Relaxed structures: I4/mcm Zr2Ni(101) on P63/mmc NiSb(10-10)

3 cells of Zr2Ni(101) on 4 of NiSb(10-10), with [010] along [1-21-3]; the film is strained by +0.1% and −0.8% in the plane and +0.5% along its normal. The learned potential PET-MAD placed the film on the substrate, for up to three pairs of terminations. DFT then relaxed up to 6 Å on each side of the interface, with the rest of the substrate held and the rest of the film rigid, and the same atoms of each slab alone.

The interface (50 Ni, 32 Sb and 36 Zr atoms), relaxed in r2SCAN+rVV10:
118
Lattice="3.9148 5.1015 0 -11.7445 5.1015 0 0 0 38.4" pbc="T T F"
Sb 0.001 1.274 7.047
Sb -7.829 6.376 7.047
Sb -3.914 6.376 7.047
Sb 0.001 6.376 7.047
Ni -1.957 2.518 8.206
Ni -9.788 5.131 8.208
Ni -5.874 5.131 8.208
Ni -1.959 5.131 8.208
Ni 1.956 5.131 8.208
Ni -9.787 7.62 8.206
Ni -5.872 7.62 8.206
Ni -1.957 7.62 8.206
Sb -7.83 3.825 9.131
Sb -3.916 3.825 9.131
Sb -0.001 3.825 9.131
Sb -7.83 8.927 9.131
Sb -1.958 1.275 10.407
Sb -9.787 6.377 10.407
Sb -5.872 6.377 10.407
Sb -1.958 6.377 10.407
Ni -3.914 2.559 11.481
Ni 0.001 2.559 11.481
Ni -7.83 5.094 11.48
Ni -3.915 5.094 11.48
Ni -0.001 5.094 11.48
Ni -7.829 7.66 11.481
Ni -3.914 7.66 11.481
Ni -7.83 10.195 11.48
Sb -5.872 3.826 12.601
Sb -1.957 3.826 12.601
Sb 1.957 3.826 12.601
Sb -5.872 8.928 12.601
Sb 0 1.275 13.731
Sb -7.83 6.377 13.731
Sb -3.915 6.377 13.731
Sb 0 6.377 13.731
Ni -5.868 5.122 14.817
Ni -1.919 5.07 14.815
Ni -1.973 7.652 14.799
Ni -1.933 2.521 14.865
Ni -9.835 5.117 14.921
Ni 1.958 5.077 14.908
Ni -9.758 7.657 14.942
Ni -5.886 7.691 14.853
Sb -3.915 3.809 15.835
Sb -7.824 3.896 15.926
Sb 0.002 3.759 16.086
Sb -7.819 8.933 16.178
Sb -1.897 6.34 17.027
Sb -5.924 6.438 17.075
Sb -1.867 1.225 17.176
Sb -9.807 6.412 17.212
Ni -3.833 2.531 18.034
Ni -4 5.125 17.973
Ni -3.836 7.594 18.021
Ni -7.786 5.162 18.192
Ni -0.019 5.09 18.28
Ni -7.748 10.159 18.503
Ni -0.065 2.498 18.564
Ni -7.784 7.606 18.574
Sb -5.817 3.724 19.092
Sb -2.232 4.103 19.337
Sb -5.424 8.788 19.46
Sb 1.9 4.043 19.598
Zr -9.86 6.356 20.311
Zr -3.318 1.516 20.523
Zr -4.598 6.132 20.48
Ni -7.281 5.636 20.72
Ni -0.718 0.771 20.869
Ni -1.998 5.793 21.209
Zr -7.454 8.33 21.271
Zr -0.462 3.327 21.361
Zr -5.931 3.228 21.822
Zr -8.687 3.975 22.546
Zr -3.247 4.033 22.703
Zr 1.932 4.072 22.718
Ni -1.956 1.706 22.949
Ni -8.618 6.684 22.891
Ni -3.466 6.696 23.028
Zr 0.613 0.902 23.256
Zr -6.013 6.021 23.294
Zr -0.585 6.033 23.421
Zr -0.634 3.352 24.702
Zr -7.242 8.424 24.665
Zr -5.897 3.378 24.806
Ni 1.943 2.602 25.034
Ni -3.239 2.685 25.05
Ni -4.638 7.755 25.007
Zr -8.497 5.337 25.38
Zr -3.238 5.425 25.432
Zr 1.993 5.38 25.416
Zr 0.641 0.907 26.739
Zr -5.883 6.009 26.739
Zr -0.664 6.009 26.739
Ni -4.551 3.63 27.078
Ni 0.668 3.631 27.078
Ni -5.856 8.732 27.078
Zr -1.947 2.919 27.457
Zr -8.471 8.02 27.457
Zr -3.251 8.02 27.457
Zr -8.439 5.343 28.804
Zr -3.22 5.343 28.804
Zr 2 5.343 28.804
Ni -5.792 4.596 29.152
Ni -0.572 4.596 29.152
Ni -7.097 9.698 29.152
Zr -4.494 2.247 29.485
Zr 0.726 2.247 29.485
Zr -5.799 7.348 29.485
Zr -1.97 2.93 30.782
Zr -8.495 8.032 30.782
Zr -3.275 8.032 30.782
Ni -0.707 0.496 31.074
Ni -7.232 5.598 31.074
Ni -2.012 5.598 31.074
Zr -9.886 4.95 31.391
Zr -4.667 4.95 31.391
Zr 0.553 4.95 31.391

The strained slab of I4/mcm Zr2Ni(101) alone (18 Ni and 36 Zr atoms), relaxed in r2SCAN+rVV10:
54
Lattice="3.9148 5.1015 0 -11.7445 5.1015 0 0 0 24" pbc="T T F"
Zr -9.587 6.377 6.634
Zr -4.367 6.377 6.634
Zr 0.852 6.377 6.633
Ni -0.554 0.674 6.992
Ni -7.078 5.776 6.992
Ni -1.858 5.776 6.992
Zr -5.819 3.34 7.279
Zr -0.6 3.34 7.279
Zr -7.124 8.441 7.279
Zr -8.512 4.022 8.598
Zr -3.292 4.022 8.599
Zr 1.928 4.021 8.599
Ni -1.992 1.678 8.906
Ni -8.517 6.78 8.906
Ni -3.297 6.78 8.906
Zr 0.652 0.955 9.258
Zr -5.873 6.056 9.258
Zr -0.653 6.056 9.258
Zr -5.882 3.367 10.619
Zr -0.662 3.366 10.619
Zr -7.186 8.468 10.619
Ni -3.256 2.641 10.988
Ni 1.964 2.641 10.988
Ni -4.561 7.743 10.988
Zr -8.44 5.375 11.344
Zr -3.22 5.375 11.344
Zr 1.999 5.375 11.344
Zr 0.673 0.899 12.67
Zr -5.852 6.001 12.67
Zr -0.632 6.001 12.67
Ni -4.52 3.623 13.008
Ni 0.7 3.623 13.008
Ni -5.825 8.724 13.008
Zr -1.915 2.911 13.387
Zr -8.44 8.012 13.387
Zr -3.22 8.012 13.387
Zr -8.408 5.335 14.735
Zr -3.188 5.335 14.735
Zr 2.032 5.335 14.735
Ni -5.76 4.588 15.083
Ni -0.54 4.588 15.083
Ni -7.065 9.69 15.083
Zr -4.462 2.239 15.416
Zr 0.758 2.239 15.416
Zr -5.767 7.34 15.416
Zr -1.938 2.922 16.712
Zr -8.463 8.024 16.712
Zr -3.243 8.024 16.712
Ni -0.676 0.488 17.005
Ni -7.201 5.59 17.005
Ni -1.981 5.59 17.005
Zr -9.855 4.942 17.321
Zr -4.635 4.942 17.321
Zr 0.585 4.942 17.321
